Relaxed structures: F-43m AlSb(100) on P-4m2 AlInAs2(100) [zincblende (110)]

4 cells of AlSb(100) on 3 of AlInAs2(100), with [010] along [001]; the film is strained by +0.7% and −4.3% in the plane and +1.9% along its normal. The learned potential PET-MAD placed the film on the substrate, for up to three pairs of terminations. DFT then relaxed up to 6 Å on each side of the interface, with the rest of the substrate held and the rest of the film rigid, and the same atoms of each slab alone.

The strained slab of F-43m AlSb(100) alone (32 Al and 32 Sb atoms), relaxed in r2SCAN+rVV10:
64
Lattice="0 5.8982 0 -12.4194 0 0 0 0 40.32" pbc="T T F"
Sb -12.364 5.434 7.265
Sb -6.007 5.558 7.254
Al -7.103 0.73 9.265
Al -0.908 0.738 9.269
Al -11.115 4.521 9.267
Al -4.892 4.513 9.27
Sb -9.114 5.58 10.676
Sb -2.904 5.579 10.686
Sb -12.196 2.613 10.768
Sb -6.005 2.622 10.768
Al -10.64 1.134 12.322
Al -4.437 1.139 12.318
Al -7.593 4.094 12.309
Al -1.377 4.089 12.306
Sb -9.115 2.613 13.878
Sb -2.905 2.613 13.878
Sb -12.22 5.562 13.878
Sb -6.01 5.562 13.878
Al -7.563 1.138 15.449
Al -1.353 1.138 15.449
Al -10.668 4.087 15.449
Al -4.458 4.087 15.449
Sb -12.22 2.613 17.02
Sb -6.01 2.613 17.02
Sb -9.115 5.562 17.02
Sb -2.905 5.562 17.02
Al -10.668 1.138 18.591
Al -4.458 1.138 18.591
Al -7.563 4.087 18.591
Al -1.353 4.087 18.591
Sb -9.115 2.613 20.162
Sb -2.905 2.613 20.162
Sb -12.22 5.562 20.162
Sb -6.01 5.562 20.162
Al -7.563 1.138 21.733
Al -1.353 1.138 21.733
Al -10.668 4.087 21.733
Al -4.458 4.087 21.733
Sb -12.22 2.613 23.304
Sb -6.01 2.613 23.304
Sb -9.115 5.562 23.304
Sb -2.905 5.562 23.304
Al -10.668 1.138 24.875
Al -4.458 1.138 24.875
Al -7.563 4.087 24.875
Al -1.353 4.087 24.875
Sb -9.115 2.613 26.446
Sb -2.905 2.613 26.446
Sb -12.22 5.562 26.446
Sb -6.01 5.562 26.446
Al -7.529 1.141 28.009
Al -1.319 1.141 28.009
Al -10.699 4.087 28.015
Al -4.489 4.087 28.015
Sb -9.112 5.564 29.546
Sb -2.902 5.564 29.546
Sb -12.223 2.611 29.641
Sb -6.013 2.611 29.641
Al -10.224 1.545 31.037
Al -4.015 1.545 31.037
Al -8.005 3.68 31.039
Al -1.795 3.68 31.039
Sb -9.15 2.647 33.064
Sb -2.94 2.647 33.064

The interface (50 Al, 36 As, 18 In and 32 Sb atoms), relaxed in r2SCAN+rVV10:
136
Lattice="0 5.8982 0 -12.4194 0 0 0 0 64" pbc="T T F"
As -8.284 1.471 7.195
As -4.144 1.471 7.195
As -0.004 1.471 7.195
Al -10.353 2.555 7.938
Al -6.213 2.555 7.938
Al -2.074 2.555 7.938
In -12.418 0.035 9.426
In -8.278 0.035 9.426
In -4.138 0.035 9.426
As -10.349 4.321 9.605
As -6.209 4.321 9.605
As -2.07 4.321 9.605
As -8.28 1.577 11.592
As -4.14 1.577 11.592
As 0 1.577 11.592
Al -10.35 2.933 11.647
Al -6.21 2.933 11.647
Al -2.07 2.933 11.647
In -8.28 0 13.69
In -4.14 0 13.69
In 0 0 13.69
As -10.35 4.297 13.69
As -6.21 4.297 13.69
As -2.07 4.297 13.69
As -8.28 1.601 15.76
As -4.14 1.601 15.76
As 0 1.601 15.76
Al -10.35 2.949 15.76
Al -6.21 2.949 15.76
Al -2.07 2.949 15.76
In -8.28 0 17.83
In -4.14 0 17.83
In 0 0 17.83
As -10.35 4.297 17.83
As -6.21 4.297 17.83
As -2.07 4.297 17.83
As -8.28 1.601 19.9
As -4.14 1.601 19.9
As 0 1.601 19.9
Al -10.35 2.949 19.9
Al -6.21 2.949 19.9
Al -2.07 2.949 19.9
In -8.28 0 21.97
In -4.14 0 21.97
In 0 0 21.97
As -10.35 4.297 21.97
As -6.21 4.297 21.97
As -2.07 4.297 21.97
As -8.28 1.601 24.039
As -4.14 1.601 24.039
As 0 1.601 24.039
Al -10.35 2.949 24.039
Al -6.21 2.949 24.039
Al -2.07 2.949 24.039
In -8.324 5.851 26.044
In -4.118 0 26.12
As -6.2 4.335 26.053
As -2.037 4.317 26.07
In -12.396 0.07 26.192
As -10.393 4.281 26.156
As -8.292 1.646 28.007
Al -2.076 2.937 28.098
Al -6.208 2.958 28.069
As -4.172 1.569 28.219
Al -10.344 2.984 28.283
As -12.405 1.595 28.36
As -1.958 4.455 30.017
In -8.147 0.073 30.054
As -6.159 4.217 30.182
As -10.214 4.383 30.426
In -3.985 0.222 30.528
In -12.261 0.135 30.636
Sb -7.271 2.255 31.72
Sb -2.621 2.687 31.836
Al -9.301 3.77 32.688
Al -0.468 1.403 32.883
Al -5.68 0.698 33.212
Al -3.838 4.53 33.313
Sb -7.98 5.546 34.305
Sb -11.06 2.66 34.384
Sb -1.75 5.643 34.534
Sb -4.889 2.633 34.834
Al -9.511 1.153 35.999
Al -0.18 4.115 36.05
Al -6.541 4.177 36.12
Al -3.234 1.147 36.182
Sb -7.972 2.651 37.66
Sb -1.763 2.651 37.66
Sb -11.077 5.6 37.66
Sb -4.867 5.6 37.66
Al -6.42 1.176 39.231
Al -0.21 1.176 39.231
Al -9.525 4.125 39.231
Al -3.315 4.125 39.231
Sb -11.077 2.651 40.802
Sb -4.867 2.651 40.802
Sb -7.972 5.6 40.802
Sb -1.763 5.6 40.802
Al -9.525 1.176 42.373
Al -3.315 1.176 42.373
Al -6.42 4.125 42.373
Al -0.21 4.125 42.373
Sb -7.972 2.651 43.944
Sb -1.763 2.651 43.944
Sb -11.077 5.6 43.944
Sb -4.867 5.6 43.944
Al -6.42 1.176 45.515
Al -0.21 1.176 45.515
Al -9.525 4.125 45.515
Al -3.315 4.125 45.515
Sb -11.077 2.651 47.086
Sb -4.867 2.651 47.086
Sb -7.972 5.6 47.086
Sb -1.763 5.6 47.086
Al -9.525 1.176 48.657
Al -3.315 1.176 48.657
Al -6.42 4.125 48.657
Al -0.21 4.125 48.657
Sb -7.972 2.651 50.228
Sb -1.763 2.651 50.228
Sb -11.077 5.6 50.228
Sb -4.867 5.6 50.228
Al -6.451 1.176 51.797
Al -0.241 1.176 51.797
Al -9.491 4.128 51.791
Al -3.281 4.128 51.791
Sb -11.074 2.653 53.329
Sb -4.864 2.653 53.329
Sb -7.975 5.598 53.424
Sb -1.765 5.598 53.424
Al -9.967 0.768 54.822
Al -3.757 0.768 54.822
Al -12.186 4.532 54.819
Al -5.977 4.532 54.819
Sb -11.111 5.634 56.846
Sb -4.902 5.634 56.846

The interface (50 Al, 36 As, 18 In and 32 Sb atoms), relaxed in r2SCAN+rVV10:
136
Lattice="0 5.8982 0 -12.4194 0 0 0 0 61.44" pbc="T T F"
As -10.351 4.077 6.916
As -6.212 4.077 6.916
As -2.072 4.077 6.916
In -8.281 5.458 7.571
In -4.142 5.458 7.571
In -0.002 5.458 7.571
Al -10.348 2.947 9.098
Al -6.208 2.947 9.098
Al -2.068 2.947 9.098
As -8.278 1.599 9.162
As -4.139 1.599 9.162
As 0.001 1.599 9.162
As -10.346 4.267 11.219
As -6.206 4.267 11.219
As -2.066 4.267 11.219
In -12.415 5.884 11.258
In -8.275 5.884 11.258
In -4.136 5.884 11.258
As -8.28 1.601 13.303
As -4.14 1.601 13.303
As 0 1.601 13.303
Al -10.35 2.949 13.303
Al -6.21 2.949 13.303
Al -2.07 2.949 13.303
In -8.28 0 15.373
In -4.14 0 15.373
In 0 0 15.373
As -10.35 4.297 15.373
As -6.21 4.297 15.373
As -2.07 4.297 15.373
As -8.28 1.601 17.443
As -4.14 1.601 17.443
As 0 1.601 17.443
Al -10.35 2.949 17.443
Al -6.21 2.949 17.443
Al -2.07 2.949 17.443
In -8.28 0 19.513
In -4.14 0 19.513
In 0 0 19.513
As -10.35 4.297 19.513
As -6.21 4.297 19.513
As -2.07 4.297 19.513
As -8.28 1.601 21.583
As -4.14 1.601 21.583
As 0 1.601 21.583
Al -10.35 2.949 21.583
Al -6.21 2.949 21.583
Al -2.07 2.949 21.583
In -8.28 0 23.653
In -4.14 0 23.653
In 0 0 23.653
As -10.35 4.297 23.653
As -6.21 4.297 23.653
As -2.07 4.297 23.653
Al -6.203 2.883 25.619
As -12.411 1.595 25.739
As -8.322 1.621 25.685
Al -2.076 2.957 25.744
As -4.12 1.588 25.755
Al -10.36 2.999 25.806
As -6.249 4.36 27.5
In -12.337 5.791 27.744
In -8.373 5.876 27.702
As -2.136 4.368 27.81
In -4.235 0.052 27.886
As -10.312 4.136 28.062
As -0.079 1.645 29.724
Al -6.312 3.29 29.659
As -8.002 1.43 29.846
Al -2.137 2.964 29.814
As -4.298 1.814 29.947
Al -10.116 2.518 30.475
Al -6.891 5.422 31.047
Al -0.324 0.118 31.562
Sb -1.915 4.082 32.298
Sb -5.119 1.001 32.372
Sb -8.592 4.057 32.458
Sb -10.893 1.286 32.83
Al -6.699 2.713 33.81
Al -0.372 2.676 34.023
Al -3.461 5.558 33.967
Al -9.613 5.525 34.345
Sb -5.088 4.1 35.509
Sb -8.027 1.244 35.644
Sb -1.944 1.168 35.564
Sb -11.322 4.096 35.697
Al -9.701 2.651 37.175
Al -3.492 2.651 37.175
Al -6.596 5.6 37.175
Al -0.387 5.6 37.175
Sb -11.254 1.176 38.746
Sb -5.044 1.176 38.746
Sb -8.149 4.125 38.746
Sb -1.939 4.125 38.746
Al -6.596 2.651 40.317
Al -0.387 2.651 40.317
Al -9.701 5.6 40.317
Al -3.492 5.6 40.317
Sb -8.149 1.176 41.888
Sb -1.939 1.176 41.888
Sb -11.254 4.125 41.888
Sb -5.044 4.125 41.888
Al -9.701 2.651 43.459
Al -3.492 2.651 43.459
Al -6.596 5.6 43.459
Al -0.387 5.6 43.459
Sb -11.254 1.176 45.03
Sb -5.044 1.176 45.03
Sb -8.149 4.125 45.03
Sb -1.939 4.125 45.03
Al -6.596 2.651 46.601
Al -0.387 2.651 46.601
Al -9.701 5.6 46.601
Al -3.492 5.6 46.601
Sb -8.149 1.176 48.172
Sb -1.939 1.176 48.172
Sb -11.254 4.125 48.172
Sb -5.044 4.125 48.172
Al -9.701 2.651 49.743
Al -3.492 2.651 49.743
Al -6.596 5.6 49.743
Al -0.387 5.6 49.743
Sb -11.223 1.202 51.315
Sb -5.013 1.202 51.315
Sb -8.179 4.104 51.311
Sb -1.97 4.104 51.311
Al -6.603 2.649 52.933
Al -0.393 2.649 52.933
Al -9.705 5.594 52.949
Al -3.495 5.594 52.949
Al -9.719 2.643 53.752
Al -3.51 2.643 53.752
Sb -7.948 0.972 54.552
Sb -1.738 0.972 54.552
Sb -11.471 4.333 54.553
Sb -5.262 4.333 54.553

The strained slab of F-43m AlSb(100) alone (32 Al and 32 Sb atoms), relaxed in r2SCAN+rVV10:
64
Lattice="0 5.8982 0 -12.4194 0 0 0 0 35.84" pbc="T T F"
Sb -11.038 1.414 6.802
Sb -4.821 1.418 6.807
Sb -8.403 3.883 6.806
Sb -2.185 3.889 6.8
Al -6.616 5.604 7.171
Al -0.407 5.607 7.235
Al -6.614 2.649 8.467
Al -0.405 2.65 8.464
Al -9.72 5.601 8.458
Al -3.51 5.591 8.458
Sb -8.156 1.159 10.072
Sb -1.946 1.156 10.069
Sb -11.279 4.133 10.069
Sb -5.068 4.132 10.073
Al -9.719 2.644 11.638
Al -3.509 2.644 11.638
Al -6.614 5.593 11.638
Al -0.404 5.593 11.638
Sb -11.271 1.169 13.209
Sb -5.061 1.169 13.209
Sb -8.166 4.118 13.209
Sb -1.956 4.118 13.209
Al -6.614 2.644 14.78
Al -0.404 2.644 14.78
Al -9.719 5.593 14.78
Al -3.509 5.593 14.78
Sb -8.166 1.169 16.351
Sb -1.956 1.169 16.351
Sb -11.271 4.118 16.351
Sb -5.061 4.118 16.351
Al -9.719 2.644 17.922
Al -3.509 2.644 17.922
Al -6.614 5.593 17.922
Al -0.404 5.593 17.922
Sb -11.271 1.169 19.493
Sb -5.061 1.169 19.493
Sb -8.166 4.118 19.493
Sb -1.956 4.118 19.493
Al -6.614 2.644 21.064
Al -0.404 2.644 21.064
Al -9.719 5.593 21.064
Al -3.509 5.593 21.064
Sb -8.166 1.169 22.635
Sb -1.956 1.169 22.635
Sb -11.271 4.118 22.635
Sb -5.061 4.118 22.635
Al -9.719 2.644 24.206
Al -3.509 2.644 24.206
Al -6.614 5.593 24.206
Al -0.404 5.593 24.206
Sb -11.24 1.195 25.778
Sb -5.03 1.195 25.778
Sb -8.197 4.096 25.774
Sb -1.987 4.096 25.774
Al -6.62 2.642 27.396
Al -0.41 2.642 27.396
Al -9.722 5.587 27.412
Al -3.513 5.587 27.412
Al -9.737 2.636 28.215
Al -3.527 2.636 28.215
Sb -7.965 0.965 29.015
Sb -1.756 0.965 29.015
Sb -11.489 4.326 29.016
Sb -5.279 4.326 29.016
